Relaxed surfaces of HgZn6O7 (R3)

Miller indices refer to the conventional cell with roughly a = 8.6 Å, c = 8.0 Å. A slab's termination, or an adsorbate's site, needn't be the most stable one. Unless it was free, the lattice is the bulk crystal's, which may come from another functional.

A (41-50) slab (7 Hg, 49 O and 42 Zn atoms), relaxed in r2SCAN+rVV10 with the first 42 atoms held:
98
Lattice="8.039 0 0 2.6797 13.1791 0 0 0 24.2849" pbc="T T F"
O 3.475 6.457 10.331
Zn 5.42 0.932 10.53
O 3.475 1.15 10.463
Zn 8.1 2.799 10.47
Zn 2.619 4.699 10.527
O 8.683 4.681 10.527
Zn 5.42 6.624 10.487
O 6.004 8.512 10.503
Zn 7.979 8.504 10.487
Zn 2.619 10.332 10.473
O 8.683 10.341 10.458
O 3.084 12.238 10.496
Hg 5.301 12.238 10.496
O 6.154 2.748 10.693
O 0.795 1.75 11.961
Zn 2.74 1.917 12.117
O 3.324 3.805 12.133
Zn 5.299 3.797 12.118
O 6.004 5.634 12.088
Zn 7.979 5.625 12.103
Hg 2.621 7.531 12.126
O 8.443 7.531 12.126
O 3.475 9.623 12.094
Zn 8.1 11.271 12.101
Zn 5.42 9.404 12.161
O 8.683 13.153 12.157
Zn 10.658 13.171 12.158
O 6.154 11.22 12.323
O 8.834 10.223 13.592
O 3.324 0.928 13.719
Zn 5.299 0.918 13.734
O 8.834 4.916 13.724
Zn 5.42 6.564 13.731
Zn 2.74 10.39 13.748
Zn 5.299 12.269 13.748
O 5.764 2.824 13.757
Hg 7.981 2.824 13.757
Zn 2.74 4.697 13.791
O 6.004 8.446 13.788
Zn 7.979 8.464 13.788
O 3.324 12.277 13.764
O 3.475 6.513 13.954
O 6.22 2.528 6.943
Hg 7.595 9.081 7.065
O 3.305 6.541 7.246
O 5.725 8.384 7.169
O 8.949 10.55 7.183
O 3.396 0.892 7.312
O 8.632 4.681 7.317
Zn 5.236 1.042 7.444
O 3.455 12.189 7.361
Zn 7.946 2.973 7.459
Zn 2.41 4.95 7.49
Zn 5.126 6.651 7.525
Zn 2.73 10.491 7.539
Zn 5.284 12.412 7.516
O 6.176 11.111 8.643
Hg 5.363 3.656 8.698
Zn 7.991 0.026 8.803
O 0.677 1.842 8.843
Zn 2.643 1.89 8.811
O 3.15 3.769 8.845
Zn 2.606 7.506 8.822
Zn 8.127 11.325 8.847
O 6.028 0.005 8.889
Zn 8.085 5.736 8.88
O 6.131 5.762 8.867
O 3.358 9.342 8.927
Zn 5.31 9.351 8.872
O 8.737 7.543 8.98
O 6.067 5.645 15.313
O 8.721 7.503 15.347
Zn 5.377 9.455 15.342
O 6.109 0.135 15.355
Zn 2.74 1.85 15.398
O 3.367 3.706 15.4
Zn 5.343 3.88 15.441
Zn 7.977 5.664 15.396
Zn 2.627 7.516 15.391
O 3.392 9.348 15.352
O 5.873 11.329 15.389
Zn 2.69 13.169 15.44
O 0.803 1.767 15.612
Hg 8.083 11.199 15.639
Zn 5.252 1.214 16.729
Zn 2.478 4.773 16.7
Zn 7.887 3.006 16.754
Zn 8.092 8.521 16.826
Zn 2.69 10.456 16.781
Zn 5.163 12.498 16.789
O 3.456 0.868 16.948
O 8.686 4.67 16.92
O 6.055 2.853 16.954
O 6.243 8.7 16.992
O 3.36 12.164 16.985
O 3.044 6.507 17.094
Hg 4.911 7.213 17.141
O 9 10.062 17.33

A (41-50) slab (11 Hg, 77 O and 66 Zn atoms), relaxed in r2SCAN+rVV10 with the first 48 atoms held:
154
Lattice="8.039 0 0 2.6797 13.1791 0 0 0 30.8068" pbc="T T F"
O 6.154 11.22 12.323
O 8.834 10.223 13.592
O 3.324 0.928 13.719
Zn 5.299 0.918 13.734
O 8.834 4.916 13.724
Zn 5.42 6.564 13.731
Zn 2.74 10.39 13.748
Zn 5.299 12.269 13.748
O 5.764 2.824 13.757
Hg 7.981 2.824 13.757
Zn 2.74 4.697 13.791
O 6.004 8.446 13.788
Zn 7.979 8.464 13.788
O 3.324 12.277 13.764
O 3.475 6.513 13.954
O 6.154 5.516 15.222
O 3.324 9.4 15.349
O 6.154 0.209 15.355
Zn 2.74 1.858 15.362
O 3.324 3.74 15.418
Zn 5.299 3.757 15.419
Zn 8.1 5.683 15.378
Zn 2.619 7.562 15.379
O 8.683 7.571 15.394
Zn 5.299 9.39 15.364
O 5.764 11.296 15.387
Hg 7.981 11.296 15.387
Zn 2.74 13.17 15.422
O 0.795 1.806 15.584
O 3.475 0.809 16.853
Zn 5.42 0.976 17.009
O 6.004 2.864 17.025
Zn 7.979 2.856 17.009
Zn 2.619 4.684 16.995
O 8.683 4.693 16.98
O 3.084 6.59 17.018
Hg 5.301 6.59 17.018
O 6.154 8.681 16.985
Zn 2.74 10.33 16.992
O 3.324 12.212 17.049
Zn 5.299 12.229 17.049
Zn 8.1 8.463 17.052
O 8.834 10.279 17.215
O 3.475 9.281 18.483
O 3.475 3.974 18.616
Zn 8.1 5.623 18.623
O 8.683 13.165 18.61
Zn 10.658 13.156 18.625
O 6.254 2.475 6.923
Hg 7.562 9.121 7.06
O 3.292 6.545 7.233
O 5.699 8.407 7.177
O 8.929 10.578 7.194
O 3.403 0.887 7.331
O 8.611 4.674 7.312
O 3.449 12.213 7.354
Zn 5.245 1.01 7.46
Zn 7.97 2.947 7.47
Zn 2.386 4.962 7.49
Zn 5.108 6.676 7.547
Zn 5.279 12.41 7.54
Zn 2.71 10.525 7.563
Hg 5.36 3.671 8.572
O 6.168 11.111 8.668
Zn 7.996 0.04 8.81
Zn 2.656 1.895 8.826
O 3.157 3.779 8.834
Zn 2.576 7.54 8.778
O 6.035 0.008 8.923
O 0.691 1.852 8.876
Zn 8.049 5.742 8.859
O 6.094 5.767 8.894
O 8.707 7.548 8.925
O 3.331 9.363 8.943
Zn 5.283 9.359 8.892
Zn 8.119 11.335 8.872
O 3.42 6.496 10.298
Zn 7.964 8.484 10.434
O 3.489 1.149 10.475
Zn 8.095 2.841 10.499
Zn 2.637 4.705 10.514
O 8.697 4.715 10.501
Zn 5.361 6.599 10.537
O 5.98 8.483 10.503
Zn 2.609 10.319 10.54
O 8.68 10.335 10.472
O 3.104 12.22 10.473
Hg 5.315 12.257 10.536
Zn 5.439 0.963 10.563
O 6.143 2.783 10.617
O 0.794 1.752 11.96
Zn 2.739 1.928 12.12
O 3.328 3.812 12.124
Zn 5.309 3.776 12.082
O 6.004 5.621 12.103
Zn 7.985 5.63 12.089
Hg 2.595 7.51 12.124
O 8.422 7.545 12.11
O 3.484 9.604 12.119
Zn 8.103 11.272 12.107
Zn 10.673 13.164 12.141
Zn 5.428 9.392 12.158
O 8.697 13.152 12.164
O 0.417 1.88 18.629
Hg 2.633 1.882 18.641
Zn 5.421 9.437 18.645
O 6.007 11.322 18.638
Zn 5.417 3.76 18.669
Zn 2.629 7.51 18.689
O 8.689 7.51 18.677
Zn 7.985 11.327 18.655
O 6.157 5.573 18.833
Zn 7.999 2.864 20.249
O 8.816 4.633 20.184
Zn 7.961 8.455 20.233
Hg 2.585 10.35 20.233
Zn 5.431 0.922 20.278
O 6.028 2.812 20.281
Zn 2.72 4.74 20.254
O 3.347 6.618 20.292
Zn 5.329 6.622 20.257
O 5.987 8.473 20.265
O 8.419 10.372 20.32
Zn 5.387 12.217 20.26
O 3.441 12.434 20.258
O 3.47 0.837 20.444
O 0.683 1.864 21.816
O 3.411 3.687 21.844
Zn 5.398 3.818 21.837
O 6.053 0.013 21.859
Zn 7.965 0.034 21.92
Zn 2.628 1.863 21.877
O 5.884 5.693 21.913
Zn 2.678 7.526 21.947
O 8.773 7.68 21.865
Zn 5.388 9.405 21.933
O 6.016 11.259 21.904
Zn 7.988 11.435 21.991
O 3.451 9.313 22.118
Hg 8.077 5.586 22.271
Zn 7.915 8.764 23.235
Zn 5.135 12.328 23.206
Zn 8.101 2.858 23.313
Zn 2.712 4.788 23.275
Zn 5.143 6.865 23.298
Zn 2.504 10.553 23.26
O 3.307 12.216 23.442
O 6.253 3.058 23.493
O 3.344 6.511 23.488
O 6.118 8.412 23.468
O 8.712 10.402 23.49
O 3.033 0.882 23.596
Hg 4.899 1.593 23.657
O 0.992 4.376 23.856
